Relaxed structures from a DFT study of interstitial O in amorphous In-Ga-Zn oxide (In:Ga:Zn = 2:1:1)

They can include metastable forms and reference structures, such as a clean host or a free molecule. Learned potentials proposed many of the starting structures, and made any amorphous part.

A periodic cell (Ga18In36O100Zn18, charge -1, net moment 1 μB), relaxed in HSE06:
172
Lattice="12.996 0 0 0 12.996 0 0 0 12.996" pbc="T T T"
O 2.969 6.549 0.012
In 0.834 6.767 0.016
O 3.308 1.38 0.066
O 5.278 8.431 0.101
Zn 4.14 11.596 0.167
O 10.892 12.499 0.281
O 10.44 2.225 0.372
In 10.478 6.527 0.42
O 8.305 12.645 0.443
In 7.303 8.611 0.504
O 5.442 12.898 0.799
In 12.082 3.561 1.053
In 4.77 6.707 1.127
Zn 8.819 3.691 1.171
Zn 6.015 3.865 1.191
O 9.008 7.734 1.214
Ga 9.684 0.704 1.27
O 1.03 10.484 1.294
Zn 2.487 4.388 1.413
O 0.599 5.087 1.534
Ga 2.519 9.091 1.465
O 8.159 1.943 1.649
O 10.423 4.754 1.727
Zn 6.928 12.053 1.791
O 1.265 0.479 1.904
O 1.111 7.894 1.899
O 6.976 10.168 1.895
O 3.669 10.684 1.912
In 4.088 1.211 1.976
O 11.519 7.349 2.117
O 6.429 7.479 2.332
O 7.404 4.537 2.449
O 4.052 5.251 2.416
O 3.762 8.119 2.48
O 5.455 2.588 2.617
O 10.818 10.15 2.607
O 2.739 2.881 2.696
In 12.768 9.466 2.666
In 5.296 9.466 2.82
In 2.072 11.803 2.78
O 12.178 2.453 2.877
In 9.844 8.332 2.961
O 10.061 0.351 3.057
In 0.118 6.41 3.198
Ga 7.211 6.146 3.286
In 1.107 1.916 3.519
In 7.295 2.022 3.543
Ga 10.136 4.934 3.543
O 6.735 12.937 3.5
Zn 4.299 3.723 3.713
O 3.334 0.277 3.778
Zn 10.226 11.511 3.812
Ga 10.778 1.832 3.881
O 8.997 6.358 3.882
Zn 3.581 6.574 3.882
O 0.896 10.733 4.003
O 9.581 3.28 4.163
O 11.704 5.332 4.373
O 1.753 6.174 4.454
O 12.85 8.21 4.519
O 5.87 10.088 4.729
O 9.668 8.824 4.925
Ga 6.803 11.759 4.895
O 6.433 6.491 4.963
O 6.224 3.047 5.164
O 0.869 3.17 5.202
O 8.625 11.535 5.231
O 1.02 0.579 5.339
O 4.077 4.777 5.295
O 3.631 7.967 5.268
O 11.396 11.296 5.442
Ga 2.909 0.415 5.616
O 7.918 1.665 5.616
O 10.949 1.387 5.657
Zn 8.83 7.068 5.767
In 2.049 4.661 5.893
In 1.617 7.891 5.906
In 5.546 8.273 5.904
In 11.552 9.106 5.873
In 0.458 11.59 5.864
Ga 11.762 5.539 6.205
O 2.739 11.675 6.232
Zn 12.745 2.095 6.35
In 6.045 4.909 6.292
O 5.789 12.462 6.284
Zn 10.142 12.691 6.275
In 9.354 3.079 6.393
Zn 8.86 10.006 6.389
O 10.651 6.953 6.586
O 7.593 8.499 6.641
In 5.942 1.564 6.651
O 0.409 6.111 6.741
O 3.783 1.558 6.793
O 8.206 4.883 6.821
O 0.577 9.57 6.818
O 11.234 3.988 6.992
In 4.418 11.245 7.301
O 10.453 9.58 7.633
O 4.796 9.226 7.68
O 5.443 3.732 7.927
O 2.257 4.424 7.917
O 5.893 6.706 7.874
O 2.32 7.435 7.934
O 9.429 12.249 7.975
O 12.679 11.958 8.068
O 12.659 1.947 8.252
O 9.67 2.399 8.33
Zn 10.524 7.745 8.334
Ga 7.178 7.956 8.348
O 6.98 1.379 8.427
In 3.497 2.952 8.579
Zn 8.524 5.28 8.692
In 1.103 10.473 8.672
Ga 11.351 3.186 8.815
In 1.026 5.984 8.75
Ga 3.613 8.325 8.825
O 8.774 7.237 9.049
In 10.911 11.195 9.018
O 2.273 12.263 8.979
Zn 5.351 5.455 9.213
O 5.087 11.65 9.2
In 0.81 0.641 9.31
In 8.823 0.755 9.316
Zn 5.726 0.374 9.534
O 12.057 7.271 9.507
Zn 6.612 2.968 9.624
O 12.589 4.541 9.601
O 7.373 9.255 9.581
O 2.719 9.682 9.697
O 9.993 4.761 9.846
O 4.832 1.981 9.973
O 2.041 2.301 10.1
O 7.076 4.855 10.066
O 4.084 4.582 10.31
O 12.821 10.161 10.327
O 4.156 7.443 10.42
Zn 3.382 11.491 10.366
O 10.229 9.722 10.542
Ga 11.381 5.791 10.555
In 6.544 10.759 10.62
O 10.2 12.627 10.558
O 11.05 2.593 10.661
Ga 8.753 8.393 10.742
O 1.438 5.942 10.839
O 7.146 12.717 10.806
O 8.167 2.176 10.897
Ga 11.761 8.621 10.864
Ga 9.472 3.45 11.128
In 0.871 3.742 11.128
O 0.18 0.077 11.234
Ga 3.214 5.768 11.378
O 10.345 7.304 11.44
O 4.759 10.524 11.59
In 4.021 2.765 11.708
O 7.587 7.337 11.743
Ga 4.117 8.762 11.744
Ga 7.266 5.549 11.802
In 11.438 0.981 11.861
O 8.077 9.967 12.012
In 0.952 10.323 12.149
O 2.434 11.858 12.144
In 9.54 11.4 12.15
O 12.021 5.413 12.32
O 2.577 4.072 12.439
O 8.813 4.641 12.431
O 12.771 8.468 12.383
In 6.996 1.019 12.532
O 0.168 2.458 12.647
O 5.887 2.692 12.629
O 2.54 9.045 12.603
In 1.43 0.673 12.817
O 5.829 5.361 12.911

A periodic cell (Ga18In36O100Zn18, charge -2), relaxed in r2SCAN:
172
Lattice="12.996 0 0 0 12.996 0 0 0 12.996" pbc="T T T"
O 2.967 6.556 0.033
In 0.82 6.77 0.006
O 3.344 1.393 0.105
O 5.258 8.448 0.13
Zn 4.18 11.602 0.173
O 10.429 2.227 0.331
O 10.942 12.498 0.284
In 10.429 6.481 0.4
O 8.343 12.624 0.433
In 7.29 8.626 0.501
O 5.49 12.889 0.785
In 12.084 3.553 1.043
Zn 8.793 3.675 1.178
Zn 5.997 3.879 1.192
In 4.76 6.703 1.152
O 8.973 7.704 1.207
Ga 9.705 0.695 1.271
O 1.034 10.508 1.282
Zn 2.522 4.358 1.463
O 0.619 5.059 1.534
Ga 2.509 9.088 1.454
O 8.181 1.921 1.675
O 10.413 4.723 1.729
Zn 6.975 12.058 1.802
O 1.278 0.488 1.924
O 1.087 7.901 1.877
O 6.992 10.173 1.921
O 3.684 10.679 1.894
In 4.138 1.191 2.018
O 11.495 7.326 2.084
O 7.412 4.559 2.432
O 4.108 5.205 2.437
O 6.417 7.495 2.354
O 3.728 8.101 2.492
O 5.523 2.573 2.566
O 10.795 10.168 2.57
In 12.754 9.481 2.655
O 2.793 2.879 2.777
In 5.281 9.453 2.819
In 2.093 11.8 2.795
O 12.164 2.449 2.87
In 9.828 8.341 2.943
O 10.078 0.328 3.061
In 0.096 6.4 3.18
Ga 7.219 6.156 3.286
In 1.106 1.938 3.53
Ga 10.117 4.913 3.542
O 6.701 12.953 3.495
In 7.347 2.047 3.634
O 3.389 0.232 3.802
Zn 4.428 3.679 3.806
Ga 10.778 1.82 3.894
O 9.008 6.357 3.873
Zn 3.597 6.525 3.913
Zn 10.27 11.509 3.868
O 0.938 10.688 4.008
O 9.529 3.257 4.148
O 11.693 5.296 4.371
O 1.738 6.177 4.429
O 12.827 8.186 4.486
O 5.825 10.088 4.734
O 9.615 8.826 4.914
Ga 6.747 11.742 4.867
O 6.504 6.513 4.992
O 6.094 3.079 5.093
O 0.817 3.182 5.221
O 3.632 7.981 5.25
O 8.575 11.51 5.192
O 1.026 0.581 5.324
O 4.041 4.899 5.297
O 11.409 11.174 5.412
Ga 2.919 0.41 5.626
O 10.959 1.371 5.659
O 8.102 1.453 5.685
Zn 8.782 7.101 5.744
In 2.026 4.668 5.895
In 1.614 7.902 5.876
In 5.541 8.274 5.926
In 11.53 9.071 5.857
In 0.407 11.591 5.85
Zn 9.479 0.041 6.193
Ga 11.746 5.533 6.202
O 2.711 11.663 6.228
Zn 12.732 2.037 6.348
In 6.019 4.887 6.268
O 5.791 12.462 6.289
In 9.336 3.06 6.409
Zn 8.877 10.049 6.413
In 6.038 1.579 6.569
O 10.621 6.95 6.565
O 0.394 6.125 6.733
O 7.591 8.539 6.658
O 3.807 1.55 6.795
O 8.18 4.844 6.841
O 0.568 9.542 6.819
O 11.208 3.998 7.012
In 4.393 11.269 7.319
O 10.434 9.563 7.645
O 4.795 9.244 7.697
O 5.426 3.771 7.949
O 2.237 4.413 7.931
O 5.875 6.732 7.88
O 2.334 7.44 7.931
O 9.318 12.239 7.942
O 12.725 11.972 8.056
O 12.692 1.955 8.255
Zn 10.513 7.725 8.325
O 6.979 1.426 8.423
O 9.698 2.361 8.353
Ga 7.182 7.959 8.354
In 3.501 2.933 8.561
In 1.138 10.452 8.649
Zn 8.517 5.258 8.695
Ga 11.365 3.179 8.811
In 1.025 6.003 8.751
Ga 3.633 8.315 8.834
In 10.899 11.24 8.916
O 8.773 7.216 9.049
O 2.335 12.252 8.963
Zn 5.331 5.467 9.208
O 5.119 11.655 9.209
In 0.839 0.62 9.305
In 8.798 0.745 9.353
Zn 5.726 0.392 9.502
O 12.062 7.275 9.487
Zn 6.609 2.99 9.63
O 12.593 4.555 9.587
O 7.401 9.265 9.578
O 2.745 9.676 9.728
O 9.984 4.754 9.857
O 4.838 1.983 9.977
O 2.053 2.284 10.128
O 7.066 4.864 10.069
O 4.079 4.585 10.323
O 12.835 10.163 10.293
O 4.178 7.432 10.433
Zn 3.419 11.496 10.377
Ga 11.379 5.795 10.54
O 10.233 9.744 10.535
O 10.247 12.627 10.527
In 6.578 10.781 10.619
O 11.115 2.617 10.673
Ga 8.762 8.397 10.741
Ga 11.767 8.642 10.841
O 7.175 12.751 10.786
O 8.2 2.194 10.926
O 1.44 5.959 10.857
In 0.864 3.745 11.132
O 0.221 0.014 11.239
Ga 9.52 3.446 11.173
Ga 3.221 5.77 11.402
O 10.347 7.305 11.423
O 4.788 10.526 11.597
In 4.03 2.775 11.718
O 7.572 7.347 11.73
Ga 4.119 8.771 11.743
In 11.479 0.969 11.848
Ga 7.263 5.553 11.802
O 8.09 9.971 12.02
In 0.951 10.36 12.127
In 9.604 11.374 12.137
O 2.488 11.869 12.147
O 12.019 5.386 12.309
O 12.76 8.49 12.372
O 2.57 4.072 12.47
O 8.837 4.678 12.453
In 7.027 1.038 12.554
O 0.181 2.424 12.65
O 5.93 2.736 12.59
O 2.53 9.05 12.588
In 1.468 0.668 12.829
O 5.818 5.375 12.905

A periodic cell (Ga18In36O100Zn18, charge -2), relaxed in HSE06:
172
Lattice="12.996 0 0 0 12.996 0 0 0 12.996" pbc="T T T"
O 2.968 6.562 0.024
In 0.828 6.756 0.029
O 3.312 1.404 0.089
O 5.279 8.424 0.114
Zn 4.153 11.578 0.167
O 10.891 12.501 0.263
O 10.44 2.223 0.363
In 10.463 6.521 0.415
O 8.309 12.67 0.417
In 7.305 8.627 0.494
O 5.45 12.893 0.769
In 12.08 3.563 1.052
In 4.769 6.694 1.145
Zn 8.806 3.683 1.192
Zn 6.006 3.871 1.195
O 9.014 7.759 1.202
Ga 9.687 0.706 1.282
O 1.047 10.491 1.303
Zn 2.514 4.358 1.461
O 0.616 5.074 1.541
Ga 2.526 9.075 1.473
O 8.209 1.938 1.739
O 10.42 4.747 1.728
Zn 6.939 12.071 1.779
O 1.282 0.476 1.923
O 1.101 7.899 1.9
O 6.968 10.182 1.883
O 3.688 10.665 1.906
In 4.112 1.208 1.991
O 11.509 7.317 2.114
O 6.436 7.493 2.334
O 7.408 4.571 2.426
O 4.101 5.208 2.429
O 3.756 8.091 2.492
O 5.508 2.557 2.567
O 10.852 10.159 2.592
In 12.798 9.483 2.699
O 2.774 2.869 2.764
In 5.299 9.437 2.807
In 2.111 11.801 2.79
O 12.18 2.462 2.874
In 9.864 8.354 2.943
O 10.116 0.333 3.056
In 0.112 6.407 3.198
Ga 7.216 6.157 3.287
In 1.105 1.924 3.532
Ga 10.131 4.939 3.543
O 6.709 12.929 3.497
In 7.319 2.02 3.637
O 3.386 0.243 3.788
Zn 4.411 3.671 3.792
Ga 10.781 1.84 3.888
O 9.002 6.367 3.877
Zn 3.597 6.514 3.925
Zn 10.331 11.525 3.864
O 0.985 10.693 4.019
O 9.567 3.289 4.166
O 11.699 5.325 4.382
O 1.737 6.169 4.452
O 12.859 8.193 4.516
O 5.851 10.051 4.717
O 9.663 8.823 4.908
Ga 6.766 11.709 4.852
O 6.445 6.483 4.969
O 6.086 3.05 5.098
O 0.839 3.154 5.227
O 8.593 11.503 5.183
O 1.042 0.563 5.326
O 4.029 4.865 5.297
O 3.629 7.971 5.265
O 11.463 11.167 5.405
Ga 2.932 0.409 5.62
O 10.958 1.377 5.648
O 8.108 1.468 5.666
Zn 8.83 7.115 5.741
In 2.023 4.652 5.894
In 1.627 7.886 5.907
In 5.54 8.245 5.923
In 11.56 9.086 5.869
In 0.45 11.575 5.859
Zn 9.467 0.055 6.182
Ga 11.753 5.537 6.214
O 2.739 11.675 6.247
In 6.015 4.86 6.253
O 5.813 12.426 6.277
Zn 12.726 2.024 6.35
In 9.339 3.075 6.397
Zn 8.89 10.028 6.381
In 6.047 1.538 6.543
O 10.643 6.959 6.584
O 7.599 8.519 6.636
O 3.833 1.533 6.794
O 8.165 4.831 6.837
O 0.401 6.109 6.752
O 0.594 9.547 6.841
O 11.2 4.009 7.019
In 4.418 11.243 7.302
O 10.438 9.576 7.631
O 4.797 9.232 7.682
O 2.235 4.388 7.92
O 5.887 6.744 7.875
O 2.344 7.404 7.938
O 9.303 12.269 7.938
O 5.413 3.797 7.954
O 12.685 11.954 8.086
O 12.671 1.95 8.261
O 9.68 2.383 8.34
Zn 10.527 7.746 8.338
Ga 7.189 7.969 8.341
O 6.961 1.422 8.398
In 3.51 2.931 8.553
Zn 8.515 5.278 8.687
In 1.101 10.469 8.686
Ga 11.353 3.183 8.815
In 1.037 5.968 8.755
Ga 3.623 8.318 8.825
In 10.855 11.255 8.904
O 8.776 7.238 9.045
O 2.273 12.264 8.993
Zn 5.335 5.476 9.202
O 5.087 11.658 9.198
In 0.812 0.64 9.325
In 8.789 0.77 9.333
Zn 5.715 0.392 9.479
O 12.06 7.278 9.51
Zn 6.588 2.999 9.601
O 12.588 4.543 9.61
O 7.39 9.269 9.573
O 2.735 9.681 9.69
O 9.984 4.774 9.856
O 4.83 1.985 9.975
O 2.051 2.301 10.111
O 7.07 4.874 10.067
O 4.087 4.59 10.329
O 4.164 7.443 10.426
O 12.866 10.151 10.362
Zn 3.386 11.486 10.371
O 10.242 9.745 10.516
O 10.21 12.637 10.516
Ga 11.382 5.799 10.555
In 6.551 10.773 10.601
O 11.055 2.609 10.669
Ga 8.766 8.406 10.736
O 1.443 5.932 10.85
O 7.145 12.736 10.771
O 8.162 2.194 10.894
Ga 11.772 8.642 10.863
Ga 9.472 3.461 11.136
In 0.882 3.742 11.134
O 0.19 0.084 11.252
Ga 3.218 5.764 11.401
O 10.347 7.32 11.439
O 4.777 10.515 11.585
In 4.024 2.776 11.71
O 7.592 7.35 11.738
Ga 4.128 8.756 11.749
Ga 7.263 5.559 11.803
In 11.441 0.988 11.856
O 8.083 9.985 12.001
In 9.56 11.407 12.115
In 0.961 10.321 12.169
O 2.451 11.865 12.153
O 12.013 5.412 12.324
O 8.809 4.648 12.444
O 12.77 8.454 12.392
In 6.982 1.019 12.506
O 2.582 4.076 12.468
O 5.904 2.707 12.608
O 2.556 9.055 12.61
O 0.174 2.459 12.653
In 1.443 0.676 12.833
O 5.823 5.37 12.905
